Relaxed structures: P42/mnm MnF2(110) on P3221 SiO2(01-11)

3 cells of MnF2(110) on 2 of SiO2(01-11), with [1-1-1] along [1-213]; the film is strained by +3.3% and −4.3% in the plane and +0.6% along its normal. The learned potential PET-MAD placed the film on the substrate, for up to three pairs of terminations. DFT then relaxed up to 6 Å on each side of the interface, with the rest of the substrate held and the rest of the film rigid, and the same atoms of each slab alone.

The interface (72 F, 36 Mn, 72 O and 36 Si atoms), relaxed in r2SCAN+rVV10:
216
Lattice="-2.437 6.8404 0 -9.748 0 0 0 0 53.76" pbc="T T F"
O -11.077 5.478 7.139
O -6.203 5.478 7.139
O -7.939 3.472 7.938
O -3.066 3.472 7.938
Si -7.017 4.816 8.253
Si -2.143 4.816 8.253
O -9.861 1.616 8.403
O -4.987 1.616 8.403
Si -8.438 2.265 8.823
Si -3.564 2.265 8.823
O -7.445 0.99 8.952
O -2.571 0.99 8.952
O -8.102 5.864 9.042
O -3.228 5.864 9.042
Si -5.941 0.562 9.108
Si -1.067 0.562 9.108
O -11.042 4.306 9.611
O -6.168 4.306 9.611
O -8.648 2.708 10.384
O -3.774 2.708 10.384
O -5.596 0.84 11.054
O -0.722 0.84 11.054
Si -11.028 4.703 11.142
Si -6.154 4.703 11.142
O -10.036 5.973 11.426
O -5.162 5.973 11.426
Si -9.575 2.236 11.576
Si -4.701 2.236 11.576
O -7.569 5.136 11.777
O -2.695 5.136 11.777
O -10.605 3.386 12.005
O -5.731 3.386 12.005
Si -8.588 6.329 11.996
Si -3.714 6.329 11.996
O -8.641 1.922 12.832
O -3.767 1.922 12.832
O -8.641 6.646 13.572
O -3.767 6.646 13.572
Si -8.616 2.183 14.427
Si -3.742 2.183 14.427
O -10.51 5.115 14.575
O -5.636 5.115 14.575
O -7.656 3.445 14.748
O -2.782 3.445 14.748
Si -9.575 6.402 14.863
Si -4.701 6.402 14.863
O -10.093 2.519 14.977
O -5.219 2.519 14.977
O -8.073 0.849 15.15
O -3.199 0.849 15.15
Si -11.053 3.78 15.298
Si -6.179 3.78 15.298
O -8.641 6.158 16.153
O -3.767 6.158 16.153
O -11.078 4.042 16.894
O -6.204 4.042 16.894
Si -8.616 6.419 17.748
Si -3.742 6.419 17.748
O -8.073 2.51 17.897
O -3.199 2.51 17.897
O -5.219 0.84 18.069
O -0.345 0.84 18.069
Si -7.138 3.797 18.184
Si -2.264 3.797 18.184
O -10.093 6.755 18.299
O -5.219 6.755 18.299
O -8.073 5.085 18.471
O -3.199 5.085 18.471
Si -8.616 1.176 18.62
Si -3.742 1.176 18.62
O -6.204 3.553 19.475
O -1.33 3.553 19.475
O -8.641 1.437 20.215
O -3.767 1.437 20.215
O -3.301 6.746 21.027
Si -11.072 3.818 21.07
Si -6.188 3.794 21.071
O -8.066 6.72 21.262
Si -9.666 1.15 21.428
O -10.098 5.059 21.434
O -5.252 5.068 21.375
Si -4.697 1.183 21.502
O -7.677 4.114 21.603
O -2.8 4.179 21.594
O -5.667 2.441 21.758
O -10.534 2.471 21.793
Si -3.773 5.449 21.882
Si -8.606 5.375 21.955
O -8.844 0.727 22.747
O -3.716 0.984 22.751
O -3.725 5.823 23.447
O -8.62 5.597 23.577
O -7.55 2.469 24.129
Si -8.564 1.244 24.236
O -5.424 4.04 24.158
Si -3.765 1.095 24.366
O -10.592 4.219 24.622
O -2.714 2.297 24.732
Si -4.636 5.353 24.729
O -5.246 1.496 24.842
Si -9.617 5.487 24.817
Si -6.179 2.842 24.942
O -5.767 6.513 24.948
O -9.901 1.686 25.05
O -10.424 6.84 25.112
Si -1.297 2.795 25.198
O -3.775 5.128 26.032
F -8.819 5.235 26.2
O -6.585 3.257 26.396
F -1.385 3.047 26.813
F -3.822 1.012 27.093
Mn -3.93 5.391 27.954
F -11.374 5.631 28.015
F -6.726 0.88 28.066
Mn -7.467 6.6 28.082
F -1.098 0.671 28.191
Mn -8.779 0.828 28.193
Mn -6.264 3.092 28.244
F -8.617 2.852 28.277
Mn -9.959 4.294 28.404
F -6.031 5.245 28.397
Mn -2.731 1.921 28.481
F -4.148 3.372 28.51
F -8.681 5.453 29.472
F -1.472 3.171 29.565
F -4.063 0.83 29.657
F -3.852 5.465 30.188
F -8.75 0.81 30.261
F -6.374 3.07 30.279
F -9.106 3.346 31.534
Mn -5.105 4.297 31.489
F -1.792 1.082 31.554
Mn -7.574 1.982 31.64
F -3.606 2.928 31.607
F -10.89 5.205 31.55
Mn -8.758 5.401 31.604
F -6.65 5.603 31.638
Mn -2.706 6.544 31.577
F -6.067 0.608 31.664
Mn -3.94 0.846 31.669
Mn -1.489 3.146 31.651
F -8.794 0.852 32.947
F -6.357 3.132 32.947
F -3.92 5.412 32.947
F -3.92 0.852 33.689
F -1.483 3.132 33.689
F -8.794 5.412 33.689
F -1.22 0.606 35.037
Mn -8.794 0.852 35.037
F -6.62 1.098 35.037
Mn -2.701 1.992 35.037
F -8.531 2.886 35.037
Mn -6.357 3.132 35.037
F -4.183 3.378 35.037
Mn -10.012 4.272 35.037
F -6.094 5.166 35.037
Mn -3.92 5.412 35.037
F -11.494 5.658 35.037
Mn -7.575 6.552 35.037
F -3.92 0.852 36.386
F -1.483 3.132 36.386
F -8.794 5.412 36.386
F -8.794 0.852 37.128
F -6.357 3.132 37.128
F -3.92 5.412 37.128
F -6.094 0.606 38.476
Mn -3.92 0.852 38.476
F -1.746 1.098 38.476
Mn -7.575 1.992 38.476
F -3.657 2.886 38.476
Mn -1.483 3.132 38.476
F -9.057 3.378 38.476
Mn -5.138 4.272 38.476
F -10.968 5.166 38.476
Mn -8.794 5.412 38.476
F -6.62 5.658 38.476
Mn -2.701 6.552 38.476
F -8.794 0.852 39.825
F -6.357 3.132 39.825
F -3.92 5.412 39.825
F -3.92 0.852 40.566
F -1.483 3.132 40.566
F -8.794 5.412 40.566
F -1.22 0.606 41.915
Mn -8.794 0.852 41.915
F -6.62 1.098 41.915
Mn -2.701 1.992 41.915
F -8.531 2.886 41.915
Mn -6.357 3.132 41.915
F -4.183 3.378 41.915
Mn -10.012 4.272 41.915
F -6.094 5.166 41.915
Mn -3.92 5.412 41.915
F -11.494 5.658 41.915
Mn -7.575 6.552 41.915
F -3.92 0.852 43.264
F -1.483 3.132 43.264
F -8.794 5.412 43.264
F -8.794 0.852 44.005
F -6.357 3.132 44.005
F -3.92 5.412 44.005
F -6.094 0.606 45.354
Mn -3.92 0.852 45.354
F -1.746 1.098 45.354
Mn -7.575 1.992 45.354
F -3.657 2.886 45.354
Mn -1.483 3.132 45.354
F -9.057 3.378 45.354
Mn -5.138 4.272 45.354
F -10.968 5.166 45.354
Mn -8.794 5.412 45.354
F -6.62 5.658 45.354
Mn -2.701 6.552 45.354
F -8.794 0.852 46.703
F -6.357 3.132 46.703
F -3.92 5.412 46.703

The strained slab of P42/mnm MnF2(110) alone (72 F and 36 Mn atoms), relaxed in r2SCAN+rVV10:
108
Lattice="-2.437 6.8404 0 -9.748 0 0 0 0 33.6" pbc="T T F"
F -3.93 0.85 6.943
F -1.492 3.129 6.941
F -8.803 5.409 6.942
Mn -2.712 1.99 8.089
Mn -10.023 4.27 8.089
Mn -7.586 6.55 8.091
F -1.149 0.583 8.155
F -6.711 1.118 8.152
F -8.46 2.863 8.155
F -4.275 3.397 8.152
F -6.023 5.144 8.155
F -11.585 5.677 8.152
Mn -8.804 0.85 8.307
Mn -6.367 3.131 8.307
Mn -3.93 5.41 8.307
F -3.932 0.853 9.565
F -1.495 3.132 9.565
F -8.805 5.409 9.565
F -8.805 0.851 10.327
F -6.369 3.131 10.328
F -3.931 5.411 10.327
Mn -3.931 0.85 11.619
Mn -1.494 3.13 11.619
Mn -8.805 5.41 11.619
F -6.067 0.642 11.662
F -1.796 1.058 11.661
Mn -7.587 1.99 11.691
F -3.629 2.922 11.659
F -9.107 3.339 11.661
Mn -5.149 4.271 11.691
F -10.94 5.202 11.66
F -6.67 5.619 11.662
Mn -2.712 6.551 11.691
F -8.805 0.85 12.99
F -6.368 3.13 12.99
F -3.931 5.41 12.99
F -3.931 0.85 13.732
F -1.494 3.13 13.732
F -8.805 5.41 13.732
F -1.231 0.604 15.081
Mn -8.805 0.85 15.081
F -6.631 1.096 15.081
Mn -2.712 1.99 15.081
F -8.542 2.884 15.081
Mn -6.368 3.13 15.081
F -4.194 3.376 15.081
Mn -10.023 4.27 15.081
F -6.105 5.164 15.081
Mn -3.931 5.41 15.081
F -11.505 5.656 15.081
Mn -7.586 6.55 15.081
F -3.931 0.85 16.429
F -1.494 3.13 16.429
F -8.805 5.41 16.429
F -8.805 0.85 17.171
F -6.368 3.13 17.171
F -3.931 5.41 17.171
F -6.105 0.604 18.52
Mn -3.931 0.85 18.52
F -1.757 1.096 18.52
Mn -7.586 1.99 18.52
F -3.668 2.884 18.52
Mn -1.494 3.13 18.52
F -9.068 3.376 18.52
Mn -5.149 4.27 18.52
F -10.979 5.164 18.52
Mn -8.805 5.41 18.52
F -6.631 5.656 18.52
Mn -2.712 6.55 18.52
F -8.805 0.85 19.868
F -6.368 3.13 19.868
F -3.931 5.41 19.868
F -3.931 0.85 20.61
F -1.494 3.13 20.61
F -8.805 5.41 20.61
F -1.231 0.604 21.958
Mn -8.805 0.85 21.958
F -6.631 1.096 21.958
Mn -2.712 1.99 21.958
F -8.542 2.884 21.958
Mn -6.368 3.13 21.958
F -4.194 3.376 21.958
Mn -10.023 4.27 21.958
F -6.105 5.164 21.958
Mn -3.931 5.41 21.958
F -11.505 5.656 21.958
Mn -7.586 6.55 21.958
F -3.931 0.85 23.307
F -1.494 3.13 23.307
F -8.805 5.41 23.307
F -8.805 0.85 24.049
F -6.368 3.13 24.049
F -3.931 5.41 24.049
F -6.105 0.604 25.397
Mn -3.931 0.85 25.397
F -1.757 1.096 25.397
Mn -7.586 1.99 25.397
F -3.668 2.884 25.397
Mn -1.494 3.13 25.397
F -9.068 3.376 25.397
Mn -5.149 4.27 25.397
F -10.979 5.164 25.397
Mn -8.805 5.41 25.397
F -6.631 5.656 25.397
Mn -2.712 6.55 25.397
F -8.805 0.85 26.746
F -6.368 3.13 26.746
F -3.931 5.41 26.746
